Relaxed surfaces of LaLiMg2 (Cmcm)

Miller indices refer to the conventional cell with roughly a = 4.8 Å, b = 11.0 Å, c = 8.1 Å. A slab's termination, or an adsorbate's site, needn't be the most stable one. Unless it was free, the lattice is the bulk crystal's, which may come from another functional.

A (010) slab (6 La, 6 Li and 12 Mg atoms), relaxed in r2SCAN:
24
Lattice="4.8767 0 0 0 8.1988 0 0 0 30.1619" pbc="T T F"
La 0 2.05 7.941
Mg 2.438 4.486 8.809
Mg 2.438 7.813 8.809
Li 0 6.149 9.049
Li 2.438 2.05 10.044
Mg 0 0.445 10.92
Mg 0 3.654 10.92
La 2.438 6.149 11.776
La 2.438 2.05 13.075
Mg 0 4.563 13.967
Mg 0 7.736 13.967
Li 2.438 6.149 14.824
Li 0 2.05 15.338
Mg 2.438 0.463 16.195
Mg 2.438 3.636 16.195
La 0 6.149 17.087
La 0 2.05 18.386
Mg 2.438 4.545 19.242
Mg 2.438 7.753 19.242
Li 0 6.149 20.118
Li 2.438 2.05 21.113
Mg 0 0.386 21.353
Mg 0 3.713 21.353
La 2.438 6.149 22.221

A (010) slab (6 La, 6 Li and 12 Mg atoms), relaxed in r2SCAN:
24
Lattice="4.8767 0 0 0 8.1988 0 0 0 30.9498" pbc="T T F"
Li 0 2.05 7.5
Mg 2.438 0.475 8.834
Mg 2.438 3.625 8.834
La 0 6.149 9.658
La 0 2.05 10.745
Mg 2.438 4.595 11.816
Mg 2.438 7.703 11.816
Li 0 6.149 12.719
Li 2.438 2.05 13.002
Mg 0 0.49 13.929
Mg 0 3.61 13.929
La 2.438 6.149 14.928
La 2.438 2.05 16.022
Mg 0 4.589 17.021
Mg 0 7.709 17.021
Li 2.438 6.149 17.948
Li 0 2.05 18.231
Mg 2.438 0.496 19.134
Mg 2.438 3.604 19.134
La 0 6.149 20.205
La 0 2.05 21.292
Mg 2.438 4.574 22.116
Mg 2.438 7.724 22.116
Li 0 6.149 23.45

A (131) slab (8 La, 8 Li and 16 Mg atoms), relaxed in r2SCAN:
32
Lattice="9.0017 0 0 3.9629 8.6775 0 0 0 25.7367" pbc="T T F"
Mg 5.465 1.922 8.158
Li 4.158 7.93 8.168
Li 2.706 2.863 8.434
La 8.353 3.538 8.768
Mg 5.203 4.982 8.923
Mg 11.044 5.737 9.062
La 7.811 7.531 9.183
Mg 7.039 0.159 9.977
Mg 1.23 0.997 10.423
La 4.396 2.407 11.228
Li 9.61 6.605 11.435
Li 7.705 2.236 11.635
Mg 10.286 3.901 11.569
Mg 7.048 4.986 11.583
La 3.924 6.673 11.762
Mg 7.069 7.99 12.571
Mg 6.236 0.057 13.166
La 9.381 1.373 13.975
Li 5.6 5.81 14.102
Mg 6.257 3.06 14.153
Mg 3.019 4.146 14.167
Li 3.695 1.441 14.302
La 8.909 5.639 14.508
Mg 12.075 7.05 15.314
Mg 6.266 7.887 15.76
La 5.494 0.515 16.554
Mg 2.261 2.31 16.675
Mg 8.102 3.065 16.814
La 4.952 4.508 16.969
Li 10.599 5.183 17.303
Li 0.145 0.117 17.569
Mg 7.84 6.124 17.579

A (041) slab (10 La, 10 Li and 20 Mg atoms), relaxed in r2SCAN:
40
Lattice="4.8767 0 0 2.4384 17.2164 0 0 0 27.43" pbc="T T F"
Li 4.877 3.124 7.871
Mg 4.877 0.065 8.146
Li 4.877 15.669 8.66
La 4.877 11.282 8.804
Mg 2.438 13.995 8.91
Mg 2.438 4.547 8.972
La 4.877 7.067 9.051
Mg 2.439 1.48 9.533
Mg 2.438 9.295 10.312
Li 2.438 12.065 10.804
La 4.877 3.617 11.137
Mg 4.877 13.91 11.11
La 2.439 16.529 11.241
Mg 2.438 6.384 11.451
Li 4.877 8.267 11.735
Mg 4.877 10.998 12.17
Mg 2.438 1.579 12.779
Li 2.438 4.348 13.368
Mg 4.877 6.194 13.644
La 2.438 13.157 13.618
La 2.438 8.855 13.812
Mg 4.877 15.818 13.786
Li 4.877 0.447 14.062
Mg 4.877 3.217 14.651
Mg 4.877 11.014 15.26
Li 4.877 13.745 15.695
Mg 2.438 15.628 15.979
La 2.438 5.483 16.189
La 2.438 1.178 16.293
Mg 4.877 8.102 16.32
Li 2.438 9.947 16.626
Mg 2.439 12.717 17.118
Mg 4.876 3.316 17.897
La 4.877 14.945 18.379
Mg 4.877 0.249 18.458
Mg 2.438 8.017 18.52
La 4.877 10.73 18.626
Li 4.877 6.343 18.77
Mg 2.438 4.73 19.284
Li 2.438 1.672 19.559

A (130) slab (8 La, 8 Li and 16 Mg atoms), relaxed in r2SCAN:
32
Lattice="8.1988 0 0 0 9.0017 0 0 0 25.9354" pbc="T T F"
Li 2.05 5.02 7.306
La 2.05 1.52 8.512
Mg 0.461 7.32 8.649
Mg 3.638 7.32 8.649
Mg 4.565 3.963 8.852
Mg 7.733 3.963 8.852
La 6.149 0.829 9.24
Li 6.149 6.376 9.356
La 2.05 5.166 10.817
Li 2.05 8.527 10.797
Mg 0.413 2.005 11.427
Mg 3.686 2.005 11.427
Mg 4.604 7.746 11.753
Mg 7.695 7.746 11.753
La 6.149 4.546 11.985
Li 6.149 1.192 12.56
Li 2.05 3.506 13.375
La 2.05 0.152 13.95
Mg 0.504 5.954 14.183
Mg 3.595 5.954 14.183
Mg 4.512 2.693 14.508
Mg 7.786 2.693 14.508
Li 6.149 5.173 15.138
La 6.149 8.534 15.119
Li 2.05 7.324 16.579
La 2.05 3.869 16.695
Mg 0.466 0.735 17.084
Mg 3.634 0.735 17.084
Mg 4.561 6.38 17.286
Mg 7.737 6.38 17.286
La 6.149 3.178 17.424
Li 6.149 8.68 18.629
